Relaxed structures from a DFT study of an O vacancy near the interface of amorphous HfO2 on amorphous In3GaZn2O8

They can include metastable forms and reference structures, such as a clean host or a free molecule. Learned potentials proposed many of the starting structures, and made any amorphous part.

A periodic cell (Ga20Hf80In60O319Zn40, charge +2), relaxed in HSE06:
519
Lattice="11 11 0 -11 11 0 0 0 26.6804" pbc="T T T"
In 1.723 20.165 0.225
In 1.675 9.306 0.28
O 4.342 16.765 0.313
O 4.219 5.735 0.407
O 5.138 10.917 0.512
O -5.952 11.001 0.527
O -0.718 16.206 0.535
O -7.511 8.264 0.711
Ga 0.824 4.062 0.761
O 3.45 8.309 0.764
Ga 0.819 15.085 0.75
In -1.373 1.82 0.947
O -0.485 5.402 0.929
In -1.438 12.822 0.984
O 0.432 18.588 0.976
O 0.401 7.808 1.121
Zn 5.062 12.8 1.104
Zn -5.934 12.872 1.107
O -3.959 5.293 1.406
Zn -4.098 7.381 1.425
Zn 6.873 7.413 1.413
O -4.027 16.33 1.425
O -2.145 18.32 1.404
O -3.602 9.643 1.504
O 7.4 9.624 1.459
O -2.145 7.351 1.552
In -1.423 20.372 1.746
In -1.41 9.39 1.803
O 0.675 21.101 1.83
O 0.585 2.539 1.889
O 0.686 10.221 1.943
In -9.119 11.894 1.87
O 1.88 16.102 1.93
O 1.894 5.028 2.022
In -6.157 9.505 1.968
In 4.782 9.528 2.047
O 0.586 13.644 1.951
In 1.834 11.964 2.075
In 3.679 17.516 2.089
In 3.616 6.488 2.197
In -2.114 16.253 2.241
Zn 5.905 15.085 2.335
In -2.113 5.264 2.361
Ga 0.69 6.451 2.393
Zn -3.807 11.38 2.361
Zn 7.214 11.354 2.376
O -7.461 13.129 2.403
O 3.556 13.128 2.445
Ga 0.791 17.522 2.443
O -1.783 11.401 2.495
O 9.226 11.371 2.457
O 6.442 13.237 2.496
O -4.566 13.283 2.507
Zn -5.061 15.135 2.493
O -1.857 14.208 2.741
O -1.832 3.191 2.754
O -5.622 7.614 2.758
O 5.349 7.618 2.75
O -7.921 10.411 2.893
O 3.082 10.413 2.992
Zn 3.005 3.768 3.283
O 2.07 7.345 3.288
Zn 3.034 14.807 3.274
O 2.154 18.413 3.257
O 4.604 16.011 3.386
O 4.588 5.012 3.494
O -0.537 16.955 3.528
O -5.272 10.694 3.566
O 5.743 10.691 3.585
O -0.543 5.994 3.662
In 1.485 9.232 3.728
In 1.508 20.292 3.708
Zn -6.831 11.841 3.837
O -0.777 20.049 3.836
O -0.778 9.101 3.895
Zn 4.205 11.86 3.894
In -0.003 3.29 3.995
Zn -3.242 13.445 3.971
Zn 7.748 13.449 3.961
In -0.005 14.365 3.993
O -3.131 5.617 4.237
O -3.088 16.621 4.203
O 0.642 1.204 4.28
O 0.669 12.267 4.286
In -1.081 11.12 4.535
In 9.903 11.073 4.519
In -5.244 6.555 4.656
In 5.744 6.585 4.675
In -1.799 7.388 4.684
O 1.84 15.035 4.725
In -1.799 18.355 4.659
O 1.832 3.932 4.773
O 7.252 8.1 4.83
O -3.754 8.09 4.873
O -3.021 11.678 4.934
O 7.978 11.659 4.917
In -4.401 9.926 5.339
In 6.605 9.919 5.363
O -7.565 12.293 5.502
O 3.451 12.324 5.545
O -1.213 3.642 5.619
O -1.2 14.677 5.621
O 3.799 6.91 5.662
O -9.184 9.282 5.744
O -3.941 14.104 5.676
O 7.052 14.081 5.676
O 3.811 17.889 5.662
Ga -2.923 4.64 5.846
O 1.815 9.303 5.766
Ga -2.913 15.659 5.838
In 2.583 5.241 6.207
In -9.503 12.08 6.249
In 2.597 16.242 6.239
O -6.29 9.696 6.326
O 4.713 9.703 6.342
In 1.51 12.079 6.271
O -4.669 16.531 6.344
O -4.699 5.496 6.352
Ga -7.671 8.449 6.512
Ga 3.321 8.462 6.531
O -0.376 11.024 6.527
O 10.613 10.993 6.52
O -1.115 18.884 6.526
O -1.127 7.913 6.557
Ga -6.767 11.395 6.914
In 7.617 12.418 6.941
Zn -5.495 14.598 6.877
Zn 5.5 14.579 6.895
Zn 0.281 9.156 6.993
Ga 4.24 11.397 6.953
In -3.397 12.427 6.952
Zn 0.29 20.138 6.984
O -3.58 10.363 7.205
O 7.445 10.354 7.212
O -2.184 5.288 7.431
O -5.455 12.57 7.385
O 5.564 12.558 7.411
O -2.185 16.292 7.437
O 3.837 4.277 7.484
O 1.005 5.488 7.469
O 3.825 15.244 7.511
O 1.003 16.488 7.479
In -0.435 3.944 7.649
In -0.439 14.949 7.668
O 0.832 2.218 7.905
Ga -1.859 7.015 7.942
O -8.287 11.262 7.91
O 2.713 11.262 7.936
O 0.834 13.226 7.922
Ga -1.856 18.021 7.937
O -1.932 2.292 8.062
O -1.936 13.304 8.06
Zn -4.653 6.04 8.17
Zn -4.638 17.053 8.172
O 2.794 19.089 8.24
O 2.797 8.097 8.257
In -0.723 11.575 8.579
In 10.284 11.556 8.568
O -3.47 7.532 8.734
O 7.538 7.549 8.735
O -4.671 15.086 8.8
O 6.328 15.069 8.815
O 0.448 9.763 8.867
O 0.459 20.743 8.858
Zn 1.462 6.7 8.965
Zn 1.46 17.697 8.978
In -3.976 9.637 9.084
In 7.033 9.657 9.103
O -0.591 7.007 9.283
Zn -8.877 12.911 9.345
O -0.598 18.002 9.284
Zn -5.583 12.319 9.405
Zn 5.431 12.321 9.436
Zn 2.117 12.916 9.371
In 4.3 4.463 9.537
In -8.402 9.764 9.525
In 2.579 9.767 9.55
O -5.975 10.388 9.567
O 5.029 10.384 9.578
In 4.297 15.45 9.561
In -2.981 3.345 9.746
O -1.986 10.045 9.739
O 9.032 10.031 9.747
O 7.297 12.241 9.736
O -3.719 12.282 9.733
O -0.97 4.222 9.776
O -5.742 6.406 9.825
O 5.265 6.419 9.823
In -2.994 14.361 9.761
O -0.982 15.225 9.792
O 3.976 13.437 9.892
O -7.023 13.452 9.872
O 2.653 5.651 10.239
Ga -0.518 8.795 10.26
O 2.646 16.644 10.251
Ga -0.51 19.783 10.26
O -0.575 1.181 10.515
O -0.598 12.194 10.532
O 1.321 8.046 10.705
O -8.69 11.433 10.731
O 1.311 19.023 10.713
Ga -1.202 5.892 10.769
O 2.299 11.434 10.765
Ga -1.214 16.891 10.782
In -4.003 7.038 10.979
In 6.996 7.047 10.991
In 3.768 7.178 11.116
In 3.766 18.17 11.128
O 1.65 2.954 11.174
O -2.99 5.259 11.155
O -4.356 9.058 11.157
O 6.656 9.07 11.185
O 1.636 13.955 11.186
O -3.006 16.259 11.175
O -1.84 7.654 11.316
In -2.504 11.583 11.257
In 8.526 11.574 11.263
O -1.838 18.65 11.324
O -7.429 9.137 11.519
O 3.575 9.14 11.538
Ga -5.839 10.119 11.529
Ga 5.163 10.128 11.54
In -0.386 3.017 11.56
In -0.402 14.023 11.587
O -2.478 2.699 11.764
Zn -10.244 11.365 11.843
O -2.495 13.707 11.791
Zn 0.732 11.388 11.86
In -7.446 12.909 11.907
In 3.553 12.911 11.931
O 4.042 4.06 12.104
In 2.033 4.775 12.095
O -0.217 9.689 12.081
O 4.037 15.061 12.097
In 2.019 15.773 12.11
O -0.211 20.673 12.094
O -0.121 5.223 12.153
O -5.584 11.875 12.225
O 5.424 11.883 12.225
O -0.151 16.216 12.181
O -5.598 6.74 12.534
O 5.389 6.744 12.536
In 1.319 8.335 12.775
In 1.293 19.294 12.786
Zn -2.935 4.21 12.896
Zn -2.954 15.212 12.929
O -2.95 10.703 13.041
O -0.169 1.51 13.148
In -1.888 8.793 13.074
O 8.094 10.728 13.07
In -1.887 19.784 13.085
O 2.584 6.596 13.168
O -0.175 12.528 13.183
O 2.597 17.588 13.163
Ga 4.965 5.095 13.269
Ga 4.98 16.084 13.253
O -8.385 11.994 13.549
O 2.628 12.043 13.6
O -5.792 9.845 13.658
O 5.208 9.872 13.671
O -0.3 7.495 13.843
O -4.62 15.092 13.811
O 6.409 15.105 13.785
O 1.248 3.93 13.944
O -0.317 18.463 13.878
Zn -5.132 8.036 13.969
Zn 5.871 8.059 13.952
O 1.221 14.935 13.95
O -3.271 7.754 14.105
O -3.279 18.716 14.071
Hf -4.636 11.407 14.204
Hf 6.366 11.423 14.222
Hf -0.012 5.588 14.349
Zn -7.624 10.35 14.29
Zn 3.379 10.391 14.346
O -1.78 4.593 14.405
Hf -0.059 16.549 14.389
O -1.86 15.639 14.48
O 2.229 8.803 14.637
O 2.222 19.767 14.635
Hf 1.196 2.035 14.665
Zn 9.77 11.736 14.666
Zn -1.225 11.797 14.721
Hf 1.188 13.045 14.715
O 4.324 5.312 15.011
O 4.324 16.296 14.991
O -5.774 12.934 15.12
O 5.228 12.952 15.086
Hf 3.132 7.026 15.314
Hf 3.123 17.98 15.314
O -10.539 10.945 15.406
O 0.483 11.019 15.433
O -2.931 11.504 15.414
O 8.09 11.415 15.461
O -0.537 2.442 15.647
Zn -2.687 6.741 15.574
O 4.893 7.991 15.645
Zn -2.714 17.702 15.555
O -6.12 7.967 15.663
O -0.573 13.528 15.695
O 1.51 5.924 15.801
Hf -5.192 14.89 15.765
Hf 5.849 14.931 15.759
O 1.476 16.889 15.814
O -0.968 5.98 16.223
O -5.147 10.754 16.165
O 5.821 10.782 16.166
O -8.503 13.373 16.202
O -7.87 10.709 16.256
O 3.107 10.763 16.308
O 2.454 13.434 16.268
O -0.994 16.955 16.318
Hf -1.703 3.877 16.423
O -4.04 5.485 16.387
O 7.514 13.831 16.374
O -4.026 16.422 16.399
O -3.529 13.839 16.473
Hf -1.763 14.913 16.547
Hf -9.617 9.737 16.645
Hf 1.366 9.784 16.7
Hf -6.667 12.187 16.832
Hf 4.346 12.266 16.832
O 7.643 7.971 17.008
O -3.338 7.97 17.063
O 2.466 7.867 17.244
Hf -5.176 8.933 17.166
Hf 5.805 8.963 17.167
O 2.451 18.825 17.212
Hf -3.197 11.954 17.348
Hf 7.801 11.976 17.343
O 4.744 14.392 17.341
O -0.206 8.328 17.379
O -6.384 14.472 17.373
O -0.219 19.341 17.384
O 0.221 4.19 17.56
Hf 0.668 6.458 17.607
Hf 0.685 17.476 17.623
O -1.505 10.743 17.712
O 0.078 15.102 17.717
Hf 2.144 3.414 17.847
O 9.453 10.721 17.893
Hf 1.957 14.326 17.959
O -1.673 2.208 18.144
O -2.312 4.734 18.19
O -5.063 12.28 18.313
O 5.96 12.276 18.311
Hf -4.065 17.015 18.342
Hf -2.005 19.796 18.333
Hf -3.893 6.051 18.351
O -5.671 7.403 18.421
O 5.26 7.389 18.374
Hf -1.943 8.852 18.351
O -9.688 10.738 18.433
O -1.761 13.12 18.352
O -2.433 15.683 18.393
O -6.497 9.903 18.509
O 4.504 9.902 18.543
O 7.198 10.018 18.474
O -3.772 10.052 18.508
O 1.289 10.686 18.516
O 2.228 5.269 18.709
O -7.616 12.894 18.664
O 3.378 12.938 18.697
O 2.207 16.202 18.684
Hf -0.4 0.809 19.113
O 0.983 2.274 19.075
O 0.908 13.114 19.196
Hf -0.521 11.613 19.299
O 6.027 15.824 19.34
Hf -0.88 3.818 19.403
Hf -7.314 8.158 19.42
Hf 3.623 8.177 19.395
Hf -5.754 13.98 19.441
Hf 5.278 14.01 19.431
O -5.075 15.835 19.448
O -2.911 18.246 19.447
O -0.274 5.947 19.5
O -2.637 7.239 19.501
O -0.273 16.944 19.46
Hf -0.999 14.756 19.568
O 1.599 18.745 19.741
O 1.541 7.787 19.778
O -0.967 9.525 20.025
Hf -5.098 10.698 20.003
Hf 5.919 10.687 20.013
Hf -8.489 11.684 20.071
Hf 2.524 11.697 20.088
O -1.06 19.771 20.197
O -4.092 13.5 20.44
O 6.896 13.449 20.459
O -1.123 2.061 20.631
Hf 1.561 5.844 20.628
Hf 1.599 16.803 20.625
O -2.247 4.585 20.707
O 3.669 6.598 20.677
O 4.57 12.04 20.725
O -6.457 12.067 20.714
O 3.688 17.552 20.663
O -8.254 9.764 20.759
O 2.757 9.751 20.776
O -1.166 13.041 20.848
O -5.911 9.028 20.896
O 5.11 9.029 20.923
O -10.468 11.145 20.875
Hf -1.603 17.704 20.872
O 0.528 4.058 21.043
O 0.663 11.233 21.043
O 0.604 15.014 20.991
O -2.103 15.755 21.119
Hf -1.68 6.423 21.151
Hf 0.734 9.129 21.216
O -6.661 14.67 21.179
O 4.377 14.686 21.165
Hf 0.752 20.054 21.203
O 7.453 10.554 21.26
O -3.673 10.675 21.352
O -8.729 12.884 21.706
O 2.38 12.941 21.731
Hf -3.462 3.519 21.935
O 0.141 7.023 21.892
O 0.204 17.959 21.882
Hf -3.56 14.543 21.97
Hf 0.294 2.213 22.082
O -2.955 7.672 22.101
Hf 0.431 13.226 22.103
Hf 4.4 5.466 22.214
Hf 4.449 16.479 22.238
O -2.788 18.459 22.334
O -4.534 5.229 22.386
O 2.305 5.678 22.526
O -4.519 16.263 22.509
O 2.326 16.61 22.525
Hf -7.057 9.143 22.608
Hf 3.941 9.14 22.608
Hf 8.3 9.5 22.613
Hf -2.782 9.592 22.662
Hf -6.853 13.13 22.663
Hf 4.226 13.146 22.656
O 2 8.584 22.839
O -0.772 9.422 22.803
O 2.018 19.554 22.814
O -0.691 20.405 22.807
O -2.099 5.433 23.066
O -6.772 11.04 23.124
O 4.234 11.022 23.131
O -2.024 2.664 23.207
O -4.806 13.366 23.234
O 6.27 13.357 23.195
O -6.145 7.383 23.275
O 4.899 7.357 23.29
O -2.258 14.021 23.468
O 4.02 4.039 23.627
O 4.101 15.029 23.648
O 0.578 0.727 23.691
O 0.646 11.669 23.747
O 0.46 3.305 23.812
Hf -3.717 6.628 23.793
Hf 1.349 6.893 23.815
Hf 1.383 17.846 23.772
O 0.392 14.23 23.872
Hf -4.049 17.803 23.874
O 8.66 10.942 24.139
O 7.171 8.832 24.165
O -2.352 11.072 24.183
O -3.689 8.71 24.266
Hf -1.267 4.262 24.534
Hf 7.602 12.707 24.608
O -7.803 12.818 24.558
O 3.265 12.827 24.58
Hf -0.503 10.268 24.693
Hf -0.475 21.279 24.677
O -7.232 9.198 24.843
Hf -3.511 12.756 24.756
O -0.105 16.925 24.755
O -0.047 5.934 24.921
O 3.77 9.184 24.868
O 6.141 11.29 24.939
Hf -1.229 15.165 24.881
O -5.217 5.806 24.992
O 2.812 6.303 25.018
O -4.864 11.221 24.951
O 2.824 17.292 25.032
O 5.64 5.743 25.106
O -2.571 17.093 25.111
Hf 1.163 1.933 25.243
O 0.591 8.523 25.243
O 0.572 19.502 25.214
Hf -6.876 11.116 25.274
Hf 4.152 11.106 25.268
Hf 1.238 12.818 25.303
O -2.962 3.516 25.416
O -2.567 6.254 25.469
Hf 3.86 4.325 25.599
Hf -6.493 7.376 25.581
Hf 3.851 15.32 25.611
Hf 4.384 7.386 25.749
O -2.875 14.389 25.87
Hf -3.729 9.896 26.106
Hf 7.244 9.946 26.072
O -1.752 20.143 26.13
O -0.142 0.593 26.18
O -0.419 3.144 26.194
O -1.726 9.165 26.205
O -0.071 11.467 26.244
O -0.342 13.932 26.226
Hf -0.995 18.119 26.245
O 2.162 3.509 26.291
Zn -4.22 4.685 26.279
O -5.721 14.114 26.329
O 2.141 14.53 26.267
Zn -4.265 15.639 26.317
Hf -0.97 7.132 26.363
O 6.143 8.18 26.407
O -8.628 11.252 26.488
O 5.25 14.206 26.496
O -4.948 8.282 26.552
O 2.45 11.321 26.557
O -3.047 11.878 26.648
O 8.002 11.944 26.567
